Relaxed crystal structures

Cu24Al7Sb (Pm-3m), relaxed in r2SCAN:
{"group": "Pm-3m", "cell": {"a": 7.338}, "sites": [["Sb", "1a", 0, 0, 0], ["Al", "3d", 0.5, 0, 0], ["Al", "3c", 0, 0.5, 0.5], ["Al", "1b", 0.5, 0.5, 0.5], ["Cu", "12i", 0, 0.2565, 0.2565], ["Cu", "12j", 0.5, 0.2507, 0.2507]]}

Cu24Al7Sb (Pm-3m), relaxed in LDA:
{"group": "Pm-3m", "cell": {"a": 7.23}, "sites": [["Sb", "1a", 0, 0, 0], ["Al", "3d", 0.5, 0, 0], ["Al", "3c", 0, 0.5, 0.5], ["Al", "1b", 0.5, 0.5, 0.5], ["Cu", "12i", 0, 0.2565, 0.2565], ["Cu", "12j", 0.5, 0.2507, 0.2507]]}

Cu24Al7Te (Pm-3m), relaxed in r2SCAN:
{"group": "Pm-3m", "cell": {"a": 7.351}, "sites": [["Te", "1a", 0, 0, 0], ["Al", "3d", 0.5, 0, 0], ["Al", "3c", 0, 0.5, 0.5], ["Al", "1b", 0.5, 0.5, 0.5], ["Cu", "12i", 0, 0.2581, 0.2581], ["Cu", "12j", 0.5, 0.2508, 0.2508]]}

CaCu31 (Pm-3m), no spin, relaxed in r2SCAN:
{"group": "Pm-3m", "cell": {"a": 7.246}, "sites": [["Ca", "1a", 0, 0, 0], ["Cu", "3d", 0.5, 0, 0], ["Cu", "3c", 0, 0.5, 0.5], ["Cu", "1b", 0.5, 0.5, 0.5], ["Cu", "12i", 0, 0.2618, 0.2618], ["Cu", "12j", 0.5, 0.2523, 0.2523]]}

ScCu24Al7 (Pm-3m), relaxed in r2SCAN:
{"group": "Pm-3m", "cell": {"a": 7.331}, "sites": [["Sc", "1a", 0, 0, 0], ["Al", "3d", 0.5, 0, 0], ["Al", "3c", 0, 0.5, 0.5], ["Al", "1b", 0.5, 0.5, 0.5], ["Cu", "12i", 0, 0.2561, 0.2561], ["Cu", "12j", 0.5, 0.2508, 0.2508]]}

Cu24Al7As (Pm-3m), relaxed in r2SCAN:
{"group": "Pm-3m", "cell": {"a": 7.299}, "sites": [["As", "1a", 0, 0, 0], ["Al", "3d", 0.5, 0, 0], ["Al", "3c", 0, 0.5, 0.5], ["Al", "1b", 0.5, 0.5, 0.5], ["Cu", "12i", 0, 0.2521, 0.2521], ["Cu", "12j", 0.5, 0.25, 0.25]]}

Cu24Al7Sn (Pm-3m), relaxed in r2SCAN:
{"group": "Pm-3m", "cell": {"a": 7.332}, "sites": [["Sn", "1a", 0, 0, 0], ["Al", "3d", 0.5, 0, 0], ["Al", "3c", 0, 0.5, 0.5], ["Al", "1b", 0.5, 0.5, 0.5], ["Cu", "12i", 0, 0.2561, 0.2561], ["Cu", "12j", 0.5, 0.2508, 0.2508]]}

Cu24Al7Sb (Imm2), relaxed in r2SCAN:
{"group": "Imm2", "cell": {"a": 10.368, "b": 8.419, "c": 9.042}, "sites": [["Sb", "2a", 0, 0, -0.0018], ["Al", "2a", 0, 0, 0.4966], ["Al", "2b", 0, 0.5, 0.0001], ["Al", "2b", 0, 0.5, 0.5004], ["Al", "8e", 0.2489, 0.2496, 0.3334], ["Cu", "4c", 0.2569, 0, 0.0008], ["Cu", "4c", 0.2506, 0, 0.4983], ["Cu", "4c", 0.1287, 0, 0.2532], ["Cu", "4c", 0.1288, 0, 0.741], ["Cu", "4c", 0.3746, 0, 0.2493], ["Cu", "4c", 0.3753, 0, 0.7504], ["Cu", "4d", 0, 0.2502, 0.3331], ["Cu", "4d", 0, 0.2567, 0.8284], ["Cu", "8e", 0.1278, 0.2567, 0.0863], ["Cu", "8e", 0.124, 0.25, 0.5838]]}

Cu24Al7Sb (Amm2), relaxed in r2SCAN:
{"group": "Amm2", "cell": {"a": 7.222, "b": 10.513, "c": 10.454}, "sites": [["Sb", "2a", 0, 0, 0.2413], ["Cu", "2a", 0, 0, 0.9916], ["Al", "2a", 0, 0, 0.5136], ["Cu", "2a", 0, 0, 0.7537], ["Al", "4d", 0, 0.2649, 0.25], ["Cu", "4d", 0, 0.2503, -0.0005], ["Al", "2b", 0.5, 0, -0.0004], ["Al", "2b", 0.5, 0, 0.4988], ["Al", "4e", 0.5, 0.2508, 0.2507], ["Cu", "2b", 0.5, 0, 0.2497], ["Cu", "2b", 0.5, 0, 0.7498], ["Cu", "4e", 0.5, 0.2507, -0.0009], ["Cu", "8f", 0.2568, 0.1314, 0.1201], ["Cu", "8f", 0.2529, 0.1289, 0.3787], ["Cu", "8f", 0.2535, 0.1237, 0.625], ["Cu", "8f", 0.2516, 0.1238, 0.8751]]}
